Relaxed structures from a DFT study of gaseous CuF; name: copper monofluoride

They can include metastable forms and fragments. An ion may have rearranged or come apart. Learned potentials proposed many of the starting structures.

The neutral form of CuF (1 Cu and 1 F atoms, singlet), relaxed in ωB97X-D3(BJ):
2
pbc="F F F"
Cu 0.002 -0.318 -0.828
F -0.002 0.318 0.828

The cation of CuF (1 Cu and 1 F atoms, charge +1, doublet), relaxed in ωB97X-D3(BJ):
2
pbc="F F F"
Cu 0.023 -0.319 -0.785
F -0.023 0.319 0.785

The anion of CuF (1 Cu and 1 F atoms, charge -1, doublet), relaxed in ωB97X-D3(BJ):
2
pbc="F F F"
Cu 0.017 -0.354 -0.867
F -0.017 0.354 0.867
